Relaxed crystal structures

NaNd3CuHf(SO4)4(TeO3)4 (P1), relaxed in r2SCAN+U:
{"group": "P1", "cell": {"a": 10.503, "b": 9.208, "c": 8.22, "alpha": 76.56, "beta": 73.78, "gamma": 120.28}, "sites": [["Hf", "1a", 0.6631, 0.2549, 0.5259], ["Nd", "1a", 0.1636, 0.2531, 0.5111], ["Nd", "1a", 0.8418, 0.753, 0.4788], ["Nd", "1a", 0.3475, 0.7553, 0.4818], ["Cu", "1a", -0.0017, -0.0017, 0.9981], ["Na", "1a", 0.4932, 0.9938, 0.0003], ["Te", "1a", 0.614, 0.7353, 0.1507], ["Te", "1a", 0.0989, 0.712, 0.164], ["Te", "1a", 0.3938, 0.2607, 0.8342], ["Te", "1a", 0.8852, 0.2686, 0.8351], ["S", "1a", 1, 0.7492, 0.7511], ["S", "1a", 0.5007, 0.7489, 0.7635], ["S", "1a", 0.5218, 0.2553, 0.2549], ["S", "1a", 0.9798, 0.2484, 0.2569], ["O", "1a", 0.9395, 0.7546, 0.9304], ["O", "1a", 0.4436, 0.7442, 0.9493], ["O", "1a", 0.5658, 0.2356, 0.0821], ["O", "1a", 0.0278, 0.2497, 0.0723], ["O", "1a", 0.8665, 0.5872, 0.7417], ["O", "1a", 0.3668, 0.5908, 0.751], ["O", "1a", 0.6648, 0.4131, 0.258], ["O", "1a", 0.1148, 0.4133, 0.2606], ["O", "1a", 0.0519, 0.9197, 0.5897], ["O", "1a", 0.5509, 0.9238, 0.6123], ["O", "1a", 0.4711, 0.0906, 0.4241], ["O", "1a", 0.9463, 0.0831, 0.4024], ["O", "1a", 0.5971, 0.9239, 0.1697], ["O", "1a", 0.0895, 0.9186, 0.1489], ["O", "1a", 0.4269, 0.0875, 0.7903], ["O", "1a", 0.9064, 0.0732, 0.84], ["O", "1a", 0.4158, 0.5604, 0.3865], ["O", "1a", 0.8893, 0.5411, 0.3904], ["O", "1a", 0.5947, 0.4326, 0.5983], ["O", "1a", 0.0958, 0.4384, 0.6199], ["O", "1a", 0.2231, 0.1881, 0.7655], ["O", "1a", 0.7525, 0.2123, 0.7074], ["O", "1a", 0.7794, 0.8135, 0.2321], ["O", "1a", 0.2378, 0.7869, 0.273], ["O", "1a", 0.3848, 0.2705, 0.2902], ["O", "1a", 0.8294, 0.243, 0.3123], ["O", "1a", 0.1414, 0.743, 0.7214], ["O", "1a", 0.6421, 0.7396, 0.7229]]}

Nd3Cu2Hf(PO4)(SO4)3(TeO3)4 (P1), relaxed in HSE06:
{"group": "P1", "cell": {"a": 10.516, "b": 7.841, "c": 8.181, "alpha": 64.97, "beta": 74.82, "gamma": 86.11}, "sites": [["Hf", "1a", 0.5488, 0.2582, 0.4964], ["Nd", "1a", 0.0537, 0.2536, 0.5078], ["Nd", "1a", 0.4604, 0.7496, 0.4864], ["Nd", "1a", 0.9575, 0.7552, 0.4772], ["Cu", "1a", 0.996, 0.0029, 0.9938], ["Cu", "1a", 0.4972, 0.9917, 0.0191], ["Te", "1a", 0.2367, 0.7331, 0.1543], ["Te", "1a", 0.7369, 0.7151, 0.16], ["Te", "1a", 0.2704, 0.2516, 0.851], ["Te", "1a", 0.756, 0.2728, 0.819], ["S", "1a", 0.1205, 0.7384, 0.7525], ["S", "1a", 0.623, 0.7691, 0.7561], ["P", "1a", 0.3984, 0.2511, 0.2511], ["S", "1a", 0.8703, 0.2532, 0.249], ["O", "1a", 0.0708, 0.7586, 0.9263], ["O", "1a", 0.5686, 0.7846, 0.9331], ["O", "1a", 0.447, 0.2115, 0.0785], ["O", "1a", 0.9142, 0.2413, 0.0714], ["O", "1a", 0.051, 0.5841, 0.7503], ["O", "1a", 0.5605, 0.6076, 0.7553], ["O", "1a", 0.4817, 0.4074, 0.2491], ["O", "1a", 0.9238, 0.4207, 0.2481], ["O", "1a", 0.0973, 0.9116, 0.5912], ["O", "1a", 0.5918, 0.9371, 0.5989], ["O", "1a", 0.4262, 0.0854, 0.43], ["O", "1a", 0.9149, 0.0907, 0.3979], ["O", "1a", 0.1201, 0.9322, 0.1496], ["O", "1a", 0.6199, 0.9067, 0.1723], ["O", "1a", 0.3718, 0.041, 0.8724], ["O", "1a", 0.8741, 0.0769, 0.832], ["O", "1a", 0.1195, 0.5731, 0.3777], ["O", "1a", 0.6309, 0.5468, 0.3947], ["O", "1a", 0.3929, 0.3911, 0.6175], ["O", "1a", 0.8739, 0.4389, 0.6058], ["O", "1a", 0.1423, 0.1809, 0.7665], ["O", "1a", 0.6472, 0.2084, 0.7024], ["O", "1a", 0.3439, 0.7946, 0.2709], ["O", "1a", 0.8589, 0.8126, 0.2312], ["O", "1a", 0.2527, 0.2906, 0.2817], ["O", "1a", 0.7241, 0.2505, 0.2999], ["O", "1a", 0.2628, 0.7064, 0.7231], ["O", "1a", 0.7655, 0.7496, 0.7253]]}

LiNd3CuHf(SO4)4(TeO3)4 (P1), relaxed in r2SCAN+U:
{"group": "P1", "cell": {"a": 10.777, "b": 9.386, "c": 8.233, "alpha": 78.1, "beta": 70.01, "gamma": 120.64}, "sites": [["Hf", "1a", 0.6954, 0.2782, 0.5403], ["Nd", "1a", 0.18, 0.2485, 0.5122], ["Nd", "1a", 0.8239, 0.7641, 0.4763], ["Nd", "1a", 0.3097, 0.737, 0.4688], ["Cu", "1a", 0.0014, 1.0015, 0.9941], ["Li", "1a", 0.4982, 1.0005, 0.0019], ["Te", "1a", 0.6184, 0.748, 0.1347], ["Te", "1a", 0.1076, 0.7347, 0.138], ["Te", "1a", 0.3899, 0.2529, 0.8515], ["Te", "1a", 0.8782, 0.2496, 0.864], ["S", "1a", 0.9491, 0.7265, 0.7591], ["S", "1a", 0.4985, 0.8092, 0.7322], ["S", "1a", 0.5047, 0.2133, 0.2807], ["S", "1a", 0.0272, 0.271, 0.2503], ["O", "1a", 0.9401, 0.7561, 0.9289], ["O", "1a", 0.486, 0.8169, 0.9109], ["O", "1a", 0.556, 0.2044, 0.0972], ["O", "1a", 0.0393, 0.2439, 0.0791], ["O", "1a", 0.7783, 0.5991, 0.7904], ["O", "1a", 0.3295, 0.6961, 0.7566], ["O", "1a", 0.6549, 0.3137, 0.3032], ["O", "1a", 0.1955, 0.4119, 0.2167], ["O", "1a", 0.0379, 0.9084, 0.5838], ["O", "1a", 0.6027, 1.003, 0.5671], ["O", "1a", 0.3744, 0.0258, 0.4529], ["O", "1a", 0.9505, 0.093, 0.4199], ["O", "1a", 0.5961, 0.9331, 0.1482], ["O", "1a", 0.0947, 0.9328, 0.1372], ["O", "1a", 0.4362, 0.0896, 0.8139], ["O", "1a", 0.9044, 0.0625, 0.8498], ["O", "1a", 0.4158, 0.5738, 0.3844], ["O", "1a", 0.8997, 0.5716, 0.3883], ["O", "1a", 0.5979, 0.4295, 0.6041], ["O", "1a", 0.0907, 0.4137, 0.6233], ["O", "1a", 0.2372, 0.1913, 0.7643], ["O", "1a", 0.7554, 0.2218, 0.7387], ["O", "1a", 0.771, 0.8155, 0.2254], ["O", "1a", 0.2504, 0.8017, 0.2309], ["O", "1a", 0.438, 0.3175, 0.2821], ["O", "1a", 0.9213, 0.3302, 0.3072], ["O", "1a", 0.0401, 0.6512, 0.7124], ["O", "1a", 0.5809, 0.7263, 0.674]]}

LiNd3CuHf(SO4)4(TeO3)4 (P1), relaxed in r2SCAN+U:
{"group": "P1", "cell": {"a": 10.859, "b": 9.396, "c": 8.356, "alpha": 79.92, "beta": 72.61, "gamma": 122.9}, "sites": [["Li", "1a", 0.7665, 0.3108, 0.4607], ["Nd", "1a", 0.1854, 0.241, 0.5133], ["Nd", "1a", 0.8194, 0.756, 0.4772], ["Nd", "1a", 0.315, 0.741, 0.4796], ["Cu", "1a", -0.0061, -0.0067, 0.0011], ["Hf", "1a", 0.5068, 0.0267, 0.9822], ["Te", "1a", 0.5975, 0.7266, 0.1538], ["Te", "1a", 0.0807, 0.7239, 0.1621], ["Te", "1a", 0.3941, 0.3012, 0.8342], ["Te", "1a", 0.9152, 0.2676, 0.8478], ["S", "1a", 0.9542, 0.7219, 0.7553], ["S", "1a", 0.4907, 0.7782, 0.7227], ["S", "1a", 0.5151, 0.2286, 0.2867], ["S", "1a", 1.0484, 0.2749, 0.2415], ["O", "1a", 0.9339, 0.7466, 0.9266], ["O", "1a", 0.448, 0.8192, 0.8875], ["O", "1a", 0.5533, 0.2101, 0.105], ["O", "1a", 0.0584, 0.2374, 0.0773], ["O", "1a", 0.7921, 0.583, 0.7667], ["O", "1a", 0.3352, 0.6063, 0.7512], ["O", "1a", 0.667, 0.3291, 0.3002], ["O", "1a", 0.2171, 0.4106, 0.2205], ["O", "1a", 0.0331, 0.9008, 0.5966], ["O", "1a", 0.5508, 0.9301, 0.5543], ["O", "1a", 0.3827, 0.0392, 0.4364], ["O", "1a", 0.9686, 0.0989, 0.4059], ["O", "1a", 0.5721, 0.9147, 0.153], ["O", "1a", 0.0723, 0.9214, 0.1584], ["O", "1a", 0.4204, 0.1155, 0.851], ["O", "1a", 0.908, 0.0611, 0.8519], ["O", "1a", 0.4152, 0.5762, 0.3909], ["O", "1a", 0.9109, 0.5804, 0.4031], ["O", "1a", 0.5628, 0.462, 0.5971], ["O", "1a", 0.0954, 0.4126, 0.6086], ["O", "1a", 0.2182, 0.1778, 0.7774], ["O", "1a", 0.7471, 0.1967, 0.7773], ["O", "1a", 0.7652, 0.8192, 0.2236], ["O", "1a", 0.2645, 0.8169, 0.2156], ["O", "1a", 0.4465, 0.3286, 0.2834], ["O", "1a", 0.952, 0.3397, 0.283], ["O", "1a", 0.062, 0.6686, 0.7097], ["O", "1a", 0.616, 0.7564, 0.7128]]}
